Relaxed surfaces of LuSnPt (P-62m)

Miller indices refer to the conventional cell with roughly a = 7.4 Å, c = 3.9 Å. A slab's termination, or an adsorbate's site, needn't be the most stable one. Unless it was free, the lattice is the bulk crystal's, which may come from another functional.

A (11-21) slab (12 Lu, 12 Pt and 12 Sn atoms), relaxed in r2SCAN with the first 18 atoms held:
36
Lattice="8.3902 0 0 -1.4227 8.2687 0 0 0 24.6836" pbc="T T F"
Pt 2.772 3.29 10.318
Sn 0.992 1.178 10.381
Lu 5.938 7.047 10.843
Sn 5.408 3.813 10.961
Sn 2.841 5.977 10.961
Lu 4.09 0.843 11.405
Lu 0.137 4.174 11.405
Pt 6.967 1.631 11.667
Pt 0.425 7.143 11.667
Pt 4.621 5.484 13.016
Sn 2.841 3.371 13.079
Lu 0.819 0.972 13.541
Sn 7.257 6.006 13.659
Sn 4.689 8.17 13.659
Lu 5.938 3.037 14.103
Lu 1.986 6.367 14.103
Pt 3.696 1.068 14.365
Pt 0.425 3.824 14.365
Sn 6.187 7.343 7.627
Pt 0.942 1.118 7.79
Sn 3.664 1.726 8.016
Sn 1.08 3.903 8.016
Lu 4.182 4.963 8.292
Lu 6.75 2.074 8.729
Lu 0.899 7.003 8.729
Pt 7.042 5.05 9.064
Pt 3.783 7.797 9.064
Pt 6.54 7.761 15.681
Sn 4.749 5.636 15.989
Lu 2.716 3.223 16.144
Sn 2.093 0.079 16.618
Lu 5.252 0.367 16.619
Sn -0.277 2.076 16.618
Lu -0.529 5.238 16.619
Pt 5.629 3.193 16.769
Pt 2.192 6.089 16.769

A (30-32) slab (24 Lu, 24 Pt and 24 Sn atoms), relaxed in r2SCAN:
72
Lattice="7.4087 0 0 0 17.4422 0 0 0 26.0027" pbc="T T F"
Sn 6.512 16.257 7.52
Sn 5.621 10.15 7.824
Sn 6.613 4.067 7.945
Lu 5.193 13.368 7.93
Pt 7.273 1.302 8.062
Lu 4.493 1.391 8.09
Pt 3.887 4.324 8.261
Pt 3.903 15.965 8.26
Lu 5.198 6.906 8.416
Sn 2.706 8.866 8.768
Lu 1.563 5.982 9.121
Sn 1.89 2.728 9.165
Pt 7.35 8.582 9.414
Pt 3.645 11.341 9.428
Lu 0.684 11.389 9.507
Pt 7.286 14.378 9.478
Sn 2.584 13.931 9.553
Lu 1.494 16.91 9.622
Sn 6.444 1.469 10.588
Lu 5.176 15.977 10.614
Pt 3.699 1.169 10.81
Pt 0.021 3.976 10.816
Pt 3.696 6.986 10.831
Lu 4.445 4.022 10.851
Sn 5.582 12.694 10.898
Sn 6.473 6.543 11.14
Lu 5.156 9.476 11.067
Lu 1.496 8.604 11.887
Sn 2.717 11.494 12.008
Sn 1.948 5.356 12.258
Pt 7.4 11.175 12.305
Lu 0.718 14.056 12.283
Pt 3.669 14.059 12.284
Pt 0.003 16.972 12.27
Lu 1.5 2.117 12.509
Sn 2.722 16.646 12.576
Sn 6.426 4.078 13.426
Lu 5.204 1.164 13.494
Pt 3.707 3.752 13.732
Lu 4.422 6.668 13.72
Pt 7.373 6.664 13.718
Pt 3.696 9.549 13.697
Sn 5.652 15.367 13.745
Sn 6.421 9.229 13.995
Lu 5.2 12.12 14.116
Lu 1.452 11.247 14.935
Sn 2.768 14.18 14.862
Sn 1.878 8.029 15.104
Pt 7.404 2.112 15.193
Pt 7.4 13.738 15.172
Lu 0.741 16.701 15.152
Pt 3.725 16.748 15.187
Sn 2.74 1.812 15.414
Lu 1.472 4.746 15.389
Lu 5.198 3.813 16.381
Sn 6.288 6.792 16.45
Pt 3.581 6.345 16.525
Lu 4.388 9.335 16.496
Pt 7.349 9.383 16.575
Pt 3.645 12.142 16.589
Sn 5.595 0.554 16.838
Lu 5.267 14.741 16.881
Sn 6.411 11.857 17.235
Lu 1.494 13.817 17.587
Pt 0.199 4.759 17.742
Pt 0.183 16.399 17.742
Lu 0.788 1.89 17.912
Pt 3.569 1.979 17.941
Lu 1.488 7.356 18.072
Sn 2.908 16.657 18.058
Sn 1.917 10.574 18.179
Sn 2.807 4.466 18.483

A (10-11) slab (12 Lu, 12 Pt and 12 Sn atoms), relaxed in r2SCAN with the first 14 atoms held:
36
Lattice="7.4087 0 0 3.7043 7.5282 0 0 0 28.3385" pbc="T T F"
Sn 6.439 0.629 11.854
Pt 3.704 0.237 12.095
Lu 4.425 3.09 12.654
Pt 7.409 3.09 12.654
Pt 3.704 5.943 13.214
Sn 6.439 5.551 13.454
Lu 1.492 0.887 14.006
Sn 9.347 4.12 14.332
Lu 8.901 7.352 14.659
Sn 6.439 2.689 15.211
Pt 3.704 2.297 15.451
Lu 4.425 5.15 16.011
Pt 7.409 5.15 16.011
Pt 7.409 0.474 16.57
Sn 2.013 0.171 7.696
Lu 8.968 3.349 8.228
Sn 10.259 6.133 8.362
Pt 7.486 5.858 8.9
Pt 7.385 1.011 9.329
Lu 4.482 1.025 9.403
Sn 6.365 3.519 9.897
Pt 3.645 3.921 9.975
Lu 5.195 6.328 10.617
Sn 1.924 2.025 10.993
Lu 8.895 5.315 11.296
Sn 2.759 0.074 16.809
Lu 1.504 2.915 17.285
Sn 9.352 6.21 17.67
Lu 5.193 1.848 18.079
Pt 3.6 4.284 18.731
Sn 6.298 4.7 18.721
Lu 4.497 7.216 19.222
Pt 7.429 7.165 19.354
Pt 7.638 2.47 19.62
Sn 2.862 1.981 20.287
Lu 8.855 4.84 20.369

A (20-21) slab (15 Lu, 15 Pt and 15 Sn atoms), relaxed in r2SCAN with the first 16 atoms held:
45
Lattice="7.4087 0 0 3.7043 10.1585 0 0 0 26.916" pbc="T T F"
Sn 6.439 7.167 11.293
Sn 6.439 1.993 11.409
Lu 4.425 4.58 11.351
Pt 7.409 4.58 11.351
Pt 3.704 1.702 11.765
Lu 8.901 9.265 11.834
Sn 9.347 6.106 12.594
Pt 7.409 0.351 13.423
Lu 1.492 2.947 13.354
Sn 2.735 0.061 13.78
Lu 4.425 7.633 13.838
Pt 7.409 7.633 13.838
Sn 6.439 5.046 13.896
Lu 5.196 2.159 14.322
Pt 3.704 4.755 14.253
Sn 9.347 9.159 15.082
Sn 5.48 10.13 7.579
Sn 6.577 4.138 8.516
Lu 5.164 7.024 8.581
Sn 10.109 9.026 8.684
Pt 3.85 4.482 8.77
Pt 7.331 1.433 8.924
Lu 4.428 1.556 8.981
Pt 7.335 8.925 9.304
Lu 8.936 6.243 9.397
Sn 1.852 3.062 9.952
Lu 5.167 10.056 10.854
Pt 3.673 7.504 10.965
Lu 8.917 5.977 15.848
Pt 7.403 3.383 15.953
Sn 2.749 3.083 16.228
Lu 0.718 0.544 16.285
Pt 3.721 0.562 16.332
Sn 6.441 8.131 16.32
Pt 3.683 7.748 16.732
Lu 5.17 5.216 16.9
Sn 5.576 2.071 17.785
Pt 7.516 6.471 18.217
Lu 8.966 9.034 18.275
Lu 8.167 3.581 18.673
Pt 3.55 3.664 18.697
Pt 7.584 0.59 18.889
Lu 5.212 8.186 19.045
Sn 2.743 6.188 19.073
Sn 2.894 0.935 19.164
